Relaxed structures from a DFT study of these cases:
- an O vacancy with added 2 H near the interface of amorphous SiO2 on amorphous InGaZnO4
- an O vacancy near the interface of amorphous SiO2 on amorphous InGaZnO4

They can include metastable forms and reference structures, such as a clean host or a free molecule. Learned potentials proposed many of the starting structures, and made any amorphous part.

A periodic cell (Ga20H2In20O149Si35Zn20, charge +2), relaxed in r2SCAN:
246
Lattice="11 0 0 0 11 0 0 0 26.3236" pbc="T T T"
O 6.88 4.514 0.025
Si 9.324 10.054 0.12
O 4.724 10.253 0.122
O 7.628 9.931 0.193
O 6.722 1.857 0.414
O 9.775 0.515 0.502
Zn 8.854 2.117 0.527
O 1.542 7.439 0.515
O 4.64 3.709 0.578
Zn 0.428 5.758 0.569
Ga 6.282 0.118 0.735
O 2.134 2.465 0.729
O 2.066 10.372 0.832
In 5.383 5.772 0.898
O 9.519 6.01 0.977
O 6.562 7.488 1.169
O 9.997 9.003 1.193
In 8.566 7.559 1.833
Zn 3.019 3.83 1.941
Ga 0.925 8.695 1.868
O 9.103 3.195 2.124
In 1.901 0.965 2.198
O 1.079 4.686 2.174
O 6.082 10.76 2.518
O 4.316 5.374 2.676
Zn 4.653 9.331 2.659
Ga 10.731 3.546 2.842
O 2.777 8.413 2.809
O 0.032 7.438 3.079
O 6.037 2.798 3.178
O 0.744 10.178 3.183
Zn 7.885 2.393 3.317
O 3.532 10.896 3.333
O 0.493 1.972 3.394
O 3.167 2.504 3.434
Zn 3.716 6.958 3.741
O 8.156 8.487 3.659
Ga 5.562 4.469 3.767
Zn 0.857 5.854 3.835
Zn 7.454 10.252 3.849
O 7.018 5.597 3.888
In 5.056 1.167 4.01
Ga 2.298 9.764 4.12
O 8.58 0.815 4.205
O 5.167 8.216 4.304
O 10.398 4.467 4.485
In 10.652 0.518 4.675
In 9.969 8.114 4.727
O 2.44 6.106 4.938
Zn 6.857 7.359 4.862
Ga 2.535 2.158 5.137
In 8.431 4.868 5.277
O 6.274 10.898 5.332
O 1.728 0.511 5.429
O 4.771 4.544 5.435
O 7.272 3.145 5.625
O 2.658 8.977 5.707
O 10.29 9.795 5.822
O 4.235 1.818 5.899
O 8.625 6.871 5.852
Zn 5.113 9.3 5.991
O 0.191 6.989 6.092
In 7.912 1.235 6.31
O 10.076 1.774 6.325
O 1.865 3.502 6.286
Zn 10.868 3.56 6.288
Ga 3.17 4.926 6.289
Ga 1.931 7.441 6.426
Ga 5.665 3.518 6.731
O 6.304 7.959 6.991
O 9.428 4.653 7.241
H 8.054 10.338 7.277
In 2.092 10.463 7.257
O 3.021 6.35 7.448
Ga 9.973 6.486 7.423
Ga 4.505 0.975 7.636
O 6.136 1.81 7.628
O 4.289 10.138 7.576
O 6.577 4.902 7.696
Zn 10.541 9.321 7.684
O 4 3.858 7.871
Ga 7.627 8.868 7.88
O 1.477 8.571 8.081
O 2.762 1.232 8.248
Zn 10.364 1.544 8.327
O 9.242 8.016 8.325
Ga 2.37 3.005 8.42
Zn 5.697 6.633 8.365
O 8.465 2.1 8.452
Ga 7.982 3.966 8.537
O 0.35 10.901 8.46
O 0.534 3.17 8.762
O 0.324 6.099 8.758
In 2.256 6.969 9.366
Ga 6.763 1.518 9.464
O 4.34 7.675 9.474
O 6.947 9.289 9.556
O 5.026 0.726 9.729
Ga 10.787 4.609 9.674
Zn 4.821 4.125 9.771
In 4.802 9.632 9.755
O 6.627 3.344 9.932
O 8.94 4.861 9.873
Zn 0.964 9.775 10.101
O 3.122 3.071 10.218
H 9.386 7.376 10.272
O 6.299 6.22 10.39
O 3.492 5.59 10.558
O 2.857 10.154 10.764
O 7.632 0.798 10.928
O 10.308 10.467 10.86
In 3.168 1.171 10.971
In 8.349 9.828 10.988
Ga 7.905 5.798 11.133
O 1.386 8.043 11.053
O 9.124 7.295 11.214
O 0.55 5.005 11.328
Ga 4.77 6.767 11.302
O 9.778 2.621 11.42
Zn 2.387 4.29 11.521
Ga 10.593 1.018 11.857
In 7.75 2.729 11.852
O 1.303 1.672 11.977
O 4.805 8.541 12.029
O 5.713 2.566 12.366
In 0.255 6.918 12.388
Zn 10.578 3.92 12.644
O 7.612 4.738 12.581
In 2.742 9.005 12.73
O 7.622 9.432 12.884
O 3.621 1.116 13.05
O 4.586 5.774 13.071
O 9.903 0.125 13.397
O 2.219 6.926 13.395
Si 5.12 1.554 13.534
O 2.465 4.227 13.452
O 5.962 0.151 13.616
O 10.169 5.611 13.632
O 10.375 8.455 13.572
Ga 5.759 9.213 13.555
O 1.353 10.195 13.72
Zn 7.903 0.252 13.832
In 5.933 4.243 13.903
Si 3.142 5.67 13.906
In 1.938 2.097 14
O 8.221 2.166 14.006
Zn 8.544 8.096 13.954
O 10.868 2.745 14.134
Si 10.821 9.942 14.095
O 6.634 7.83 14.535
O 4.073 9.246 14.499
O 5.096 2.538 14.788
Si 9.479 2.594 14.974
Si 9.758 5.502 15.206
O 9.098 4.072 15.534
O 6.372 5.296 15.537
O 3.443 5.672 15.489
O 8.644 6.694 15.482
O 10.291 10.002 15.642
Si 6.971 6.732 15.709
O 2.102 2.045 15.971
O 0.054 5.735 16.112
Si 4.051 9.713 16.083
O 9.739 1.552 16.174
O 5.379 10.619 16.245
O 7.88 10.797 16.424
O 2.736 10.54 16.489
Si 9.491 0.02 16.629
Si 3.577 5.12 17.025
Si 2.467 1.025 17.141
O 4.411 3.761 17.059
O 6.637 7.352 17.146
O 4.236 8.472 17.081
Si 6.495 0.199 17.242
O 6.314 1.797 17.395
O 2.07 4.915 17.596
Si 0.574 5.524 17.629
Si 4.967 2.546 17.946
Si 5.218 7.506 17.93
O 3.791 1.434 17.998
O 4.389 6.13 17.999
O 9.926 10.765 18.144
O 1.257 0.949 18.205
O 0.596 7.006 18.278
O 10.557 4.568 18.454
O 6.448 10.517 18.708
Si 10.905 0.724 19.033
O 10.049 2.083 19.245
O 5.365 3.109 19.416
O 5.682 8.093 19.368
O 2.609 8.131 19.618
Si 10.316 3.593 19.73
Si 1.168 7.391 19.73
Si 5.848 9.626 19.92
O 0.244 0.04 20.443
O 3.113 3.988 20.405
O 4.33 10.002 20.361
O 0.162 8.4 20.494
O 0.639 3.524 20.64
O 1.362 6.032 20.573
Si 4.694 3.862 20.665
O 9.098 4.133 20.679
O 5.224 5.385 20.863
Si 3.32 8.857 20.892
Si 1.772 4.561 21.073
Si 0.584 9.737 21.324
O 6.727 9.786 21.257
O 2.153 9.611 21.718
O 4.032 7.688 21.783
O 4.955 3.03 22.026
Si 4.986 6.417 22.085
Si 8.816 3.964 22.264
O 6.458 6.955 22.445
O 7.536 3.026 22.52
O 1.919 4.659 22.675
O 10.789 9.831 22.706
Si 6.725 10.367 22.791
O 6.05 0.835 22.863
O 8.879 8.032 22.878
Si 6.101 2.432 22.986
O 10.163 3.419 22.974
O 8.527 5.395 23.047
Si 7.834 6.87 23.241
O 8.297 10.595 23.154
O 4.353 5.556 23.338
Si 9.417 9.472 23.427
O 6.027 9.38 23.846
Si 2.906 5.02 23.885
O 5.782 2.878 24.52
Si 10.563 3.403 24.546
O 2.32 6.301 24.712
O 0.724 2.311 24.811
O 2.957 3.661 24.795
O 7.549 6.904 24.855
O 9.719 9.419 25.01
O 2.817 9.048 25.084
O 2.975 0.876 25.156
O 10.886 4.884 25.176
O 9.111 3.127 25.27
Si 2.23 2.331 25.427
In 8.694 5.226 25.604
In 6.142 8.429 25.616
Si 2.729 7.526 25.688
Si 3.129 10.427 25.916
Si 5.948 3.178 26.095
O 4.286 7.228 26.153

A periodic cell (Ga20H2In20O149Si35Zn20, charge +2), relaxed in r2SCAN:
246
Lattice="11 0 0 0 11 0 0 0 26.3236" pbc="T T T"
O 6.897 4.495 0.006
Si 9.34 10.037 0.136
O 4.743 10.232 0.14
O 7.645 9.904 0.21
O 6.746 1.835 0.414
O 9.787 0.494 0.537
Zn 8.878 2.102 0.524
O 1.558 7.417 0.513
O 4.664 3.679 0.577
Zn 0.435 5.739 0.588
O 2.159 2.45 0.739
Ga 6.306 0.099 0.752
O 2.082 10.355 0.845
In 5.392 5.744 0.882
O 9.521 5.995 0.975
O 6.547 7.476 1.175
O 10.009 8.978 1.206
In 8.55 7.545 1.81
Ga 0.95 8.667 1.869
Zn 3.044 3.804 1.956
O 9.117 3.184 2.123
In 1.927 0.95 2.209
O 1.095 4.656 2.183
O 6.114 10.739 2.537
O 4.347 5.342 2.676
Zn 4.687 9.304 2.653
Ga 10.747 3.515 2.85
O 2.813 8.387 2.805
O 0.076 7.394 3.067
O 6.05 2.767 3.177
O 0.762 10.13 3.206
Zn 7.899 2.354 3.291
O 3.562 10.874 3.335
O 0.495 1.931 3.391
O 3.172 2.474 3.45
Zn 3.756 6.932 3.733
O 8.165 8.439 3.664
Ga 5.585 4.437 3.779
Zn 0.894 5.815 3.846
O 7.031 5.582 3.923
Zn 7.482 10.216 3.874
In 5.085 1.136 4.038
Ga 2.335 9.736 4.118
O 8.597 0.794 4.201
O 5.197 8.196 4.31
O 10.416 4.43 4.497
In 10.663 0.475 4.676
In 9.993 8.076 4.686
O 2.486 6.075 4.935
Zn 6.877 7.337 4.896
Ga 2.554 2.113 5.158
In 8.443 4.826 5.281
O 1.729 0.466 5.443
O 4.782 4.491 5.44
O 6.319 10.863 5.366
O 7.268 3.122 5.617
O 2.737 8.958 5.701
O 10.206 9.753 5.815
O 4.242 1.754 5.915
O 8.69 6.837 5.892
O 0.246 6.979 6.04
Zn 5.09 9.276 5.995
In 7.931 1.243 6.313
O 10.09 1.705 6.346
O 1.879 3.469 6.288
Zn 10.887 3.482 6.292
Ga 3.191 4.888 6.302
Ga 1.992 7.419 6.403
Ga 5.686 3.504 6.759
O 6.325 7.933 6.997
O 9.45 4.576 7.223
Ga 10.05 6.369 7.324
H 8.14 10.287 7.327
In 2.143 10.441 7.28
O 3.041 6.318 7.454
O 6.157 1.788 7.636
Zn 10.614 9.309 7.625
O 4.317 10.118 7.606
Ga 4.523 0.958 7.685
O 6.604 4.898 7.688
O 4.018 3.83 7.882
Ga 7.534 8.933 7.915
O 1.477 8.533 8.008
O 2.765 1.221 8.258
O 9.242 7.957 8.348
Zn 10.369 1.515 8.377
Ga 2.377 2.994 8.445
Zn 5.699 6.61 8.402
O 8.479 2.095 8.463
O 0.37 10.867 8.472
Ga 7.973 3.962 8.591
O 0.318 6.082 8.711
O 0.534 3.162 8.766
H 9.339 7.739 9.299
In 2.252 6.973 9.361
Ga 6.772 1.508 9.485
O 4.333 7.681 9.466
O 6.955 9.25 9.618
O 5.022 0.718 9.736
Ga 10.766 4.608 9.67
Zn 4.827 4.127 9.817
In 4.795 9.624 9.847
O 6.628 3.331 9.935
O 8.931 4.943 9.858
O 3.122 3.072 10.232
Zn 0.941 9.823 10.167
O 6.269 6.171 10.398
O 3.469 5.595 10.548
O 2.838 10.166 10.795
O 7.621 0.784 10.938
O 10.277 10.519 10.856
In 3.148 1.183 11.013
O 1.337 8.052 10.997
In 8.347 9.814 11.093
Ga 7.912 5.863 11.185
O 0.529 5.027 11.302
Ga 4.755 6.759 11.316
O 9.746 2.638 11.425
Zn 2.356 4.305 11.518
O 8.958 7.36 11.542
Ga 10.56 1.042 11.911
In 7.722 2.7 11.907
O 1.276 1.701 11.98
O 4.788 8.563 12.01
In 0.15 6.964 12.325
O 5.669 2.564 12.357
Zn 10.564 3.936 12.64
O 7.581 4.715 12.582
In 2.715 8.997 12.767
O 7.599 9.521 12.979
O 3.581 1.135 13.082
O 4.549 5.771 13.051
O 2.187 6.936 13.35
O 9.876 0.12 13.421
O 2.425 4.24 13.447
Si 5.086 1.575 13.548
Zn 8.5 7.861 13.538
O 10.215 5.595 13.639
O 10.376 8.453 13.622
Ga 5.756 9.221 13.559
O 5.914 0.176 13.656
O 1.331 10.216 13.705
In 5.918 4.271 13.915
Si 3.103 5.685 13.886
Zn 7.865 0.238 14.015
In 1.908 2.119 14.021
O 8.195 2.165 14.055
O 10.837 2.731 14.12
Si 10.802 9.939 14.117
O 6.58 7.686 14.318
O 4.072 9.233 14.509
O 5.063 2.575 14.789
Si 9.466 2.615 14.996
Si 9.758 5.536 15.2
O 8.63 6.718 15.39
O 9.111 4.099 15.543
O 3.428 5.69 15.466
O 6.379 5.293 15.567
Si 6.967 6.752 15.605
O 10.355 10.057 15.685
O 2.062 2.101 15.998
O 0.034 5.785 16.133
Si 4.034 9.732 16.083
O 9.741 1.594 16.212
O 5.391 10.592 16.258
O 2.733 10.598 16.44
O 7.891 10.838 16.379
Si 9.51 0.05 16.641
Si 3.583 5.148 17.004
O 6.593 7.49 16.983
Si 2.447 1.057 17.139
O 4.39 3.773 17.055
O 4.158 8.512 17.116
Si 6.507 0.209 17.231
O 6.298 1.804 17.37
O 2.081 4.974 17.598
Si 0.573 5.554 17.636
Si 4.957 2.558 17.931
O 4.443 6.149 17.947
Si 5.226 7.549 17.863
O 3.776 1.451 17.997
O 1.245 0.932 18.21
O 9.889 10.788 18.172
O 0.582 7.023 18.314
O 10.576 4.573 18.46
O 6.498 10.541 18.704
Si 10.896 0.728 19.051
O 10.052 2.093 19.27
O 5.738 8.099 19.305
O 5.377 3.115 19.4
O 2.625 8.121 19.631
Si 10.334 3.604 19.736
Si 1.18 7.393 19.756
Si 5.89 9.619 19.892
O 4.369 9.989 20.334
O 3.135 3.996 20.405
O 0.244 0.043 20.46
O 0.187 8.404 20.532
O 0.662 3.522 20.64
O 1.378 6.035 20.601
Si 4.717 3.866 20.654
O 9.126 4.156 20.695
O 5.249 5.388 20.858
Si 3.351 8.861 20.885
Si 1.792 4.557 21.076
O 6.757 9.759 21.244
Si 0.615 9.748 21.341
O 2.193 9.635 21.711
O 4.072 7.698 21.78
O 4.986 3.031 22.015
Si 5.012 6.416 22.083
Si 8.844 3.964 22.275
O 7.565 3.026 22.527
O 6.487 6.942 22.455
O 1.941 4.63 22.68
O 10.832 9.831 22.734
O 6.083 0.825 22.826
Si 6.755 10.354 22.772
O 8.913 8.023 22.893
Si 6.128 2.42 22.972
O 10.192 3.413 22.981
O 8.554 5.388 23.081
O 8.327 10.583 23.142
O 4.37 5.553 23.334
Si 7.86 6.869 23.255
Si 9.449 9.469 23.435
O 6.054 9.382 23.842
Si 2.928 5.008 23.883
O 5.8 2.842 24.514
Si 10.592 3.388 24.552
O 2.33 6.292 24.699
O 0.752 2.295 24.818
O 2.982 3.655 24.805
O 7.568 6.906 24.869
O 9.737 9.421 25.021
O 2.834 9.037 25.093
O 3.002 0.863 25.172
O 10.91 4.865 25.192
O 9.137 3.105 25.269
Si 2.258 2.321 25.436
In 8.714 5.207 25.592
In 6.145 8.42 25.609
Si 2.741 7.508 25.682
Si 3.147 10.412 25.928
Si 5.969 3.152 26.085
O 4.298 7.204 26.141

A periodic cell (Ga20H2In20O149Si35Zn20, charge +2), relaxed in r2SCAN:
246
Lattice="11 0 0 0 11 0 0 0 26.3236" pbc="T T T"
Si 9.333 10.063 0.115
O 4.727 10.255 0.126
O 7.638 9.946 0.198
O 6.741 1.869 0.412
O 9.796 0.517 0.514
Zn 8.877 2.118 0.496
O 1.547 7.441 0.503
O 4.656 3.713 0.572
Zn 0.438 5.758 0.563
Ga 6.287 0.131 0.725
O 2.134 2.482 0.717
O 2.065 10.382 0.817
In 5.393 5.775 0.89
O 9.529 6.007 0.964
O 6.582 7.483 1.151
O 10.008 9 1.174
In 8.581 7.558 1.821
Zn 3.015 3.843 1.933
Ga 0.914 8.693 1.86
O 9.121 3.209 2.09
In 1.877 0.974 2.174
O 1.077 4.7 2.185
O 6.062 10.795 2.509
Zn 4.619 9.362 2.619
O 4.299 5.389 2.662
Ga 10.732 3.557 2.846
O 2.735 8.427 2.801
O 0.001 7.44 3.069
Zn 7.871 2.409 3.238
O 6.03 2.821 3.177
O 0.712 10.19 3.169
O 3.506 10.91 3.318
O 0.5 1.987 3.405
O 3.16 2.515 3.42
O 8.147 8.525 3.624
Zn 3.689 6.977 3.716
Ga 5.546 4.489 3.758
Zn 7.448 10.288 3.823
O 6.999 5.619 3.851
Zn 0.822 5.866 3.851
In 5.027 1.194 3.992
Ga 2.266 9.789 4.111
O 8.558 0.864 4.177
O 5.141 8.248 4.247
O 10.38 4.463 4.495
In 10.619 0.534 4.665
In 9.951 8.142 4.715
Zn 6.844 7.396 4.797
O 2.421 6.117 4.939
Ga 2.488 2.148 5.109
In 8.418 4.896 5.244
O 6.275 10.941 5.317
O 1.689 0.498 5.421
O 4.749 4.558 5.426
O 7.238 3.211 5.651
O 2.652 8.99 5.686
O 8.609 6.889 5.799
O 10.215 9.827 5.814
O 4.185 1.801 5.88
Zn 5.104 9.358 5.93
O 0.196 7.006 6.067
O 1.809 3.504 6.242
In 7.877 1.288 6.291
O 10.03 1.768 6.333
Zn 10.808 3.56 6.34
Ga 3.125 4.899 6.253
Ga 1.942 7.456 6.419
Ga 5.639 3.545 6.735
O 6.249 7.971 6.888
O 9.36 4.702 7.257
In 2.07 10.454 7.254
O 3.19 6.404 7.392
Ga 9.98 6.505 7.409
H 7.895 10.328 7.416
Ga 4.482 0.964 7.622
O 6.09 1.844 7.61
O 4.282 10.124 7.562
Zn 10.491 9.35 7.675
O 3.909 3.851 7.834
O 6.426 4.957 7.771
Zn 5.228 6.646 7.937
Ga 7.565 8.786 7.892
O 1.487 8.544 8.056
O 2.736 1.214 8.231
O 9.227 8.018 8.248
Zn 10.292 1.526 8.356
O 8.42 2.179 8.437
Ga 2.308 2.975 8.404
O 0.322 10.893 8.46
Ga 7.913 4.062 8.587
O 0.474 3.159 8.709
O 0.421 6.034 8.651
Ga 6.758 1.542 9.432
In 2.265 6.963 9.373
O 4.362 7.636 9.473
Ga 10.781 4.626 9.641
O 5.025 0.705 9.696
Zn 4.776 4.065 9.715
O 6.92 8.989 9.653
In 4.781 9.614 9.772
O 6.589 3.37 9.938
O 8.947 4.926 9.902
Zn 0.95 9.75 10.112
O 3.076 3.043 10.19
H 6.68 7.422 10.27
O 3.574 5.542 10.535
O 6.494 6.536 10.695
O 2.845 10.14 10.74
O 7.64 0.715 10.815
O 10.315 10.426 10.885
In 3.149 1.153 10.971
O 1.403 8.016 11.039
In 8.379 9.723 11.003
O 0.568 4.99 11.278
Ga 8.118 5.821 11.342
O 9.768 2.553 11.431
Ga 4.737 6.744 11.396
Zn 2.395 4.277 11.514
O 9.093 7.317 11.708
Ga 10.589 0.959 11.914
In 7.75 2.606 11.882
O 1.292 1.655 11.974
O 4.761 8.546 12.024
O 5.712 2.488 12.349
In 0.2 6.931 12.369
Zn 10.646 3.85 12.615
O 7.597 4.61 12.584
In 2.724 8.996 12.77
O 7.622 9.486 12.908
O 3.612 1.067 13.038
O 4.585 5.721 13.068
O 9.911 0.065 13.447
O 2.458 4.189 13.44
O 2.234 6.892 13.354
Si 5.108 1.51 13.531
O 10.269 5.507 13.628
Zn 8.575 7.911 13.602
Ga 5.775 9.19 13.55
O 5.948 0.122 13.665
O 10.482 8.415 13.725
O 1.381 10.245 13.742
In 5.954 4.193 13.928
Si 3.129 5.632 13.898
Zn 7.906 0.176 13.988
In 1.932 2.021 14.012
O 8.217 2.106 14.044
O 10.867 2.67 14.123
Si 10.862 9.922 14.172
O 6.627 7.71 14.359
O 4.087 9.207 14.513
O 5.06 2.513 14.771
Si 9.486 2.568 14.986
Si 9.79 5.477 15.18
O 8.664 6.667 15.363
O 9.121 4.053 15.525
O 6.393 5.273 15.542
O 3.447 5.646 15.476
Si 7.004 6.722 15.606
O 10.409 10.055 15.734
O 2.101 2.033 15.985
O 0.063 5.734 16.116
Si 4.061 9.688 16.09
O 9.748 1.576 16.227
O 5.404 10.572 16.259
O 7.911 10.805 16.381
O 2.753 10.531 16.482
Si 9.524 0.036 16.666
Si 3.605 5.113 17.016
O 6.655 7.418 17.013
Si 2.466 1.005 17.148
O 4.401 3.731 17.051
O 4.22 8.455 17.102
Si 6.525 0.182 17.228
O 6.311 1.777 17.377
O 2.101 4.959 17.612
Si 0.591 5.537 17.627
Si 4.966 2.523 17.939
Si 5.275 7.499 17.872
O 3.788 1.413 18.011
O 4.479 6.104 17.956
O 1.248 0.908 18.205
O 9.882 10.782 18.203
O 0.587 7.017 18.283
O 10.588 4.568 18.454
O 6.519 10.51 18.697
Si 10.905 0.725 19.06
O 10.067 2.094 19.267
O 5.767 8.069 19.312
O 5.374 3.093 19.405
O 2.625 8.115 19.601
Si 10.342 3.606 19.733
Si 1.176 7.397 19.726
Si 5.903 9.597 19.886
O 4.377 9.969 20.305
O 3.138 4.018 20.397
O 0.261 0.058 20.475
O 0.188 8.419 20.497
O 0.666 3.529 20.642
O 1.362 6.043 20.579
Si 4.717 3.859 20.652
O 9.122 4.156 20.676
O 5.275 5.372 20.858
Si 3.354 8.847 20.858
Si 1.792 4.574 21.068
O 6.755 9.759 21.242
Si 0.626 9.746 21.331
O 2.204 9.62 21.692
O 4.068 7.68 21.752
O 4.966 3.023 22.016
Si 5.021 6.412 22.069
Si 8.834 3.976 22.256
O 6.487 6.962 22.439
O 7.55 3.044 22.512
O 1.942 4.664 22.671
O 10.849 9.819 22.727
O 6.088 0.834 22.828
Si 6.764 10.366 22.764
O 8.914 8.037 22.867
Si 6.12 2.43 22.969
O 10.182 3.425 22.96
O 8.551 5.403 23.052
O 8.341 10.602 23.108
Si 7.862 6.883 23.233
O 4.38 5.561 23.328
Si 9.453 9.479 23.413
O 6.074 9.396 23.842
Si 2.932 5.028 23.875
O 5.794 2.857 24.509
Si 10.584 3.41 24.53
O 2.344 6.308 24.702
O 0.743 2.315 24.793
O 2.979 3.67 24.79
O 7.577 6.921 24.847
O 9.72 9.438 25.002
O 2.827 9.055 25.077
O 2.994 0.887 25.153
O 9.129 3.131 25.249
O 10.907 4.886 25.169
Si 2.246 2.342 25.415
In 8.709 5.23 25.585
In 6.164 8.433 25.606
Si 2.74 7.533 25.682
Si 3.135 10.434 25.907
Si 5.96 3.183 26.078
O 4.296 7.242 26.155
O 6.889 4.523 26.317

A periodic cell (Ga20H2In20O149Si35Zn20, charge +4), relaxed in r2SCAN:
246
Lattice="11 0 0 0 11 0 0 0 26.3236" pbc="T T T"
Si 9.307 10.071 0.108
O 7.619 9.957 0.185
O 4.709 10.248 0.152
O 6.741 1.879 0.428
Zn 8.866 2.133 0.519
O 1.536 7.444 0.512
O 9.764 0.522 0.554
O 4.656 3.719 0.588
Zn 0.433 5.769 0.566
Ga 6.27 0.141 0.729
O 2.13 2.487 0.729
O 2.04 10.375 0.829
In 5.386 5.781 0.894
O 9.518 6.002 0.967
O 6.571 7.49 1.16
O 9.989 9.005 1.16
In 8.566 7.559 1.828
Zn 3.013 3.85 1.938
Ga 0.914 8.713 1.854
O 9.113 3.22 2.106
In 1.866 0.981 2.179
O 1.069 4.713 2.189
O 6.05 10.811 2.516
Zn 4.605 9.377 2.613
O 4.287 5.401 2.67
O 2.725 8.438 2.813
Ga 10.731 3.577 2.861
O 10.984 7.458 3.063
Zn 7.851 2.429 3.247
O 6.017 2.842 3.197
O 0.696 10.199 3.183
O 3.49 10.921 3.328
O 0.481 1.996 3.404
O 3.145 2.527 3.434
O 8.135 8.543 3.627
Zn 3.682 6.987 3.72
Ga 5.535 4.514 3.771
Zn 0.818 5.891 3.84
Zn 7.436 10.306 3.825
O 6.994 5.638 3.861
In 5.01 1.208 3.994
Ga 2.253 9.796 4.119
O 8.541 0.888 4.182
O 5.134 8.262 4.254
O 10.373 4.483 4.506
In 10.605 0.553 4.671
In 9.943 8.164 4.712
Zn 6.838 7.416 4.805
O 2.402 6.139 4.949
Ga 2.478 2.165 5.121
In 8.41 4.913 5.253
O 6.263 10.957 5.322
O 1.669 0.522 5.442
O 4.742 4.589 5.441
O 7.226 3.232 5.675
O 2.641 9.012 5.703
O 8.597 6.911 5.804
O 10.172 9.854 5.815
O 4.178 1.821 5.893
Zn 5.09 9.371 5.934
O 0.178 7.053 6.089
In 7.851 1.299 6.295
O 10.002 1.79 6.345
O 1.798 3.518 6.259
Zn 10.795 3.584 6.347
Ga 3.111 4.92 6.257
Ga 1.93 7.475 6.425
Ga 5.622 3.559 6.744
O 6.239 7.984 6.894
O 9.342 4.726 7.274
In 2.065 10.475 7.265
O 3.172 6.425 7.401
Ga 9.963 6.531 7.422
H 7.873 10.352 7.435
Ga 4.478 0.98 7.623
O 6.083 1.859 7.634
O 4.28 10.141 7.571
Zn 10.467 9.379 7.663
O 3.894 3.868 7.836
O 6.394 4.955 7.823
Zn 5.214 6.662 7.942
Ga 7.551 8.806 7.9
O 1.472 8.581 8.089
O 2.736 1.224 8.266
O 9.214 8.045 8.263
Zn 10.277 1.553 8.352
Ga 2.295 2.994 8.398
O 8.411 2.195 8.472
O 0.297 10.92 8.468
Ga 7.901 4.075 8.605
O 0.461 3.175 8.714
O 0.405 6.057 8.663
In 2.254 6.971 9.376
Ga 6.753 1.546 9.455
O 4.351 7.647 9.484
Ga 10.767 4.643 9.641
O 5.029 0.709 9.727
Zn 4.769 4.088 9.698
O 6.907 9.002 9.664
In 4.769 9.624 9.771
O 8.933 4.934 9.924
O 6.576 3.365 9.986
Zn 0.936 9.724 10.078
O 3.068 3.061 10.189
H 6.66 7.436 10.271
O 3.556 5.557 10.533
O 6.477 6.551 10.701
O 2.82 10.135 10.725
O 7.642 0.727 10.862
In 3.111 1.151 10.913
O 10.306 10.404 10.876
In 8.372 9.692 11.019
O 1.388 8.021 11.051
O 0.546 4.997 11.287
Ga 8.103 5.851 11.344
O 9.779 2.561 11.442
Ga 4.716 6.762 11.389
Zn 2.385 4.294 11.504
O 9.066 7.355 11.723
Ga 10.575 0.944 11.891
In 7.765 2.643 11.889
O 1.272 1.646 11.954
O 4.742 8.558 12.038
O 5.729 2.532 12.43
In 0.185 6.941 12.377
Zn 10.66 3.857 12.628
O 7.597 4.639 12.595
In 2.701 9.005 12.765
O 7.599 9.494 12.938
O 3.603 1.062 12.995
O 4.558 5.729 13.064
O 9.889 0.066 13.429
O 2.429 4.19 13.432
O 2.212 6.899 13.364
Si 5.073 1.496 13.538
O 10.259 5.509 13.631
Zn 8.561 7.923 13.636
Ga 5.745 9.186 13.567
O 5.932 0.132 13.693
O 10.467 8.426 13.732
O 1.364 10.269 13.743
In 5.934 4.241 13.901
Si 3.101 5.633 13.899
Zn 7.896 0.191 13.985
In 1.915 2.008 13.97
O 8.204 2.116 14.05
O 10.858 2.675 14.135
Si 10.846 9.934 14.175
O 6.611 7.698 14.361
O 4.065 9.217 14.525
O 4.975 2.553 14.749
Si 9.47 2.578 14.998
Si 9.787 5.483 15.188
O 8.654 6.673 15.361
O 9.107 4.064 15.528
O 6.388 5.262 15.545
O 3.442 5.631 15.472
Si 6.996 6.716 15.617
O 10.391 10.074 15.732
O 2.179 2.025 15.945
O 0.056 5.738 16.122
Si 4.045 9.683 16.108
O 9.734 1.585 16.233
O 5.379 10.581 16.271
O 7.894 10.812 16.378
O 2.735 10.523 16.513
Si 9.505 0.044 16.671
O 4.424 3.737 17.049
Si 3.589 5.106 17.014
O 6.64 7.401 17.023
O 4.214 8.447 17.109
Si 6.513 0.181 17.237
Si 2.466 1.005 17.153
O 6.296 1.777 17.38
O 2.088 4.927 17.6
Si 0.586 5.535 17.634
Si 5.261 7.489 17.889
O 3.77 1.437 18.021
Si 4.969 2.533 17.963
O 4.455 6.097 17.962
O 1.202 0.98 18.149
O 9.868 10.796 18.207
O 0.609 7.015 18.283
O 10.574 4.577 18.461
O 6.512 10.505 18.701
Si 10.883 0.755 19.052
O 10.04 2.112 19.279
O 5.758 8.064 19.322
O 5.364 3.108 19.423
O 2.632 8.108 19.619
Si 10.325 3.626 19.749
Si 1.174 7.403 19.735
Si 5.893 9.594 19.89
O 4.37 9.972 20.307
O 0.313 0.083 20.44
O 3.125 4.042 20.396
O 0.186 8.444 20.479
O 1.337 6.055 20.602
O 0.653 3.538 20.651
Si 4.7 3.881 20.668
O 9.108 4.179 20.691
O 5.267 5.389 20.87
Si 3.351 8.85 20.874
Si 1.777 4.584 21.081
O 6.745 9.758 21.248
Si 0.629 9.766 21.315
O 2.199 9.627 21.702
O 4.069 7.696 21.777
O 4.942 3.042 22.029
Si 5.017 6.424 22.088
Si 8.817 3.991 22.269
O 7.529 3.065 22.527
O 6.485 6.974 22.455
O 1.938 4.659 22.684
O 10.822 9.87 22.692
O 6.065 0.847 22.813
Si 6.744 10.384 22.761
O 8.915 8.056 22.872
Si 6.1 2.442 22.974
O 10.162 3.423 22.971
O 8.549 5.415 23.084
O 8.318 10.621 23.112
Si 7.863 6.904 23.243
O 4.375 5.57 23.344
Si 9.444 9.506 23.399
O 6.058 9.416 23.848
Si 2.931 5.026 23.885
O 5.781 2.848 24.522
Si 10.587 3.406 24.53
O 2.329 6.296 24.721
O 0.746 2.319 24.8
O 2.983 3.669 24.802
O 7.581 6.953 24.859
O 9.725 9.492 24.989
O 2.814 9.053 25.085
O 2.987 0.883 25.173
O 10.89 4.893 25.168
O 9.145 3.133 25.281
Si 2.249 2.343 25.425
In 8.694 5.246 25.57
In 6.141 8.437 25.612
Si 2.729 7.53 25.687
Si 3.118 10.429 25.92
Si 5.956 3.188 26.085
O 4.288 7.244 26.159
O 6.885 4.53 26.315
